Relaxed crystal structures

La5Ge3C (P63/mcm), relaxed in r2SCAN+rVV10:
{"group": "P6_3/mcm", "cell": {"a": 8.962, "c": 6.988}, "sites": [["La", "6g", 0.2207, 0, 0.25], ["La", "4d", "1/3", "2/3", 0], ["Ge", "6g", 0.5839, 0, 0.25], ["C", "2b", 0, 0, 0]]}

La5Ge3N (P63/mcm), relaxed in r2SCAN+rVV10:
{"group": "P6_3/mcm", "cell": {"a": 8.934, "c": 6.85}, "sites": [["La", "6g", 0.222, 0, 0.25], ["La", "4d", "1/3", "2/3", 0], ["Ge", "6g", 0.5939, 0, 0.25], ["N", "2b", 0, 0, 0]]}

La5Ge3P (P63/mcm), relaxed in r2SCAN+rVV10:
{"group": "P6_3/mcm", "cell": {"a": 9.103, "c": 7.238}, "sites": [["La", "6g", 0.2462, 0, 0.25], ["La", "4d", "1/3", "2/3", 0], ["Ge", "6g", 0.5975, 0, 0.25], ["P", "2b", 0, 0, 0]]}

La5Sn3C (P63/mcm), relaxed in r2SCAN+rVV10:
{"group": "P6_3/mcm", "cell": {"a": 9.47, "c": 6.979}, "sites": [["La", "6g", 0.2133, 0, 0.25], ["La", "4d", "1/3", "2/3", 0], ["Sn", "6g", 0.5864, 0, 0.25], ["C", "2b", 0, 0, 0]]}

La2Th3Sn3C (P63/mcm), relaxed in r2SCAN+rVV10:
{"group": "P6_3/mcm", "cell": {"a": 9.447, "c": 6.554}, "sites": [["Th", "6g", 0.2191, 0, 0.25], ["La", "4d", "1/3", "2/3", 0], ["Sn", "6g", 0.6039, 0, 0.25], ["C", "2b", 0, 0, 0]]}

La2Th3Sn3B (P63/mcm), relaxed in r2SCAN+rVV10:
{"group": "P6_3/mcm", "cell": {"a": 9.531, "c": 6.602}, "sites": [["Th", "6g", 0.2247, 0, 0.25], ["La", "4d", "1/3", "2/3", 0], ["Sn", "6g", 0.6062, 0, 0.25], ["B", "2b", 0, 0, 0]]}

La3Th2Sn3C (P63/mcm), relaxed in r2SCAN+rVV10:
{"group": "P6_3/mcm", "cell": {"a": 9.422, "c": 6.8}, "sites": [["La", "6g", 0.2149, 0, 0.25], ["Th", "4d", "1/3", "2/3", 0], ["Sn", "6g", 0.5914, 0, 0.25], ["C", "2b", 0, 0, 0]]}

La2Th3Si3C (P63/mcm), relaxed in r2SCAN+rVV10:
{"group": "P6_3/mcm", "cell": {"a": 8.951, "c": 6.482}, "sites": [["Th", "6g", 0.2286, 0, 0.25], ["La", "4d", "1/3", "2/3", 0], ["Si", "6g", 0.6077, 0, 0.25], ["C", "2b", 0, 0, 0]]}

La2Th3Al3C (P63/mcm), relaxed in r2SCAN+rVV10:
{"group": "P6_3/mcm", "cell": {"a": 9.305, "c": 6.32}, "sites": [["Th", "6g", 0.2214, 0, 0.25], ["La", "4d", "1/3", "2/3", 0], ["Al", "6g", 0.6029, 0, 0.25], ["C", "2b", 0, 0, 0]]}

La2ThBe3Si3 (P63/mcm), relaxed in PBEsol:
{"group": "P6_3/mcm", "cell": {"a": 6.835, "c": 8.589}, "sites": [["La", "4d", "1/3", "2/3", 0], ["Th", "2b", 0, 0, 0], ["Be", "6g", 0.3318, 0, 0.25], ["Si", "6g", 0.6702, 0, 0.25]]}

La2ThBe3Si3 (P63/mcm), relaxed in r2SCAN:
{"group": "P6_3/mcm", "cell": {"a": 6.899, "c": 8.741}, "sites": [["La", "4d", "1/3", "2/3", 0], ["Th", "2b", 0, 0, 0], ["Be", "6g", 0.3312, 0, 0.25], ["Si", "6g", 0.6708, 0, 0.25]]}

La2ThBe3Si3 (P63/mcm), relaxed in r2SCAN+rVV10:
{"group": "P6_3/mcm", "cell": {"a": 6.885, "c": 8.714}, "sites": [["La", "4d", "1/3", "2/3", 0], ["Th", "2b", 0, 0, 0], ["Be", "6g", 0.3313, 0, 0.25], ["Si", "6g", 0.6707, 0, 0.25]]}

La2ThBe3Si3 (P63/mmc), relaxed in r2SCAN+rVV10:
{"group": "P6_3/mmc", "cell": {"a": 3.97, "c": 26.241}, "sites": [["Th", "2a", 0, 0, 0], ["La", "4e", 0, 0, 0.1658], ["Be", "2c", "1/3", "2/3", 0.25], ["Si", "2d", "1/3", "2/3", 0.75], ["Si", "4f", "1/3", "2/3", 0.081], ["Be", "4f", "1/3", "2/3", 0.5792]]}

La2ThBe3Si3 (I41md), relaxed in r2SCAN+rVV10:
{"group": "I4_1md", "cell": {"a": 4.141, "c": 41.734}, "sites": [["Th", "4a", 0, 0, 0], ["La", "4a", 0, 0, 0.3326], ["La", "4a", 0, 0, 0.6666], ["Si", "4a", 0, 0, 0.1388], ["Si", "4a", 0, 0, 0.4728], ["Si", "4a", 0, 0, 0.8045], ["Be", "4a", 0, 0, 0.1945], ["Be", "4a", 0, 0, 0.527], ["Be", "4a", 0, 0, 0.8605]]}
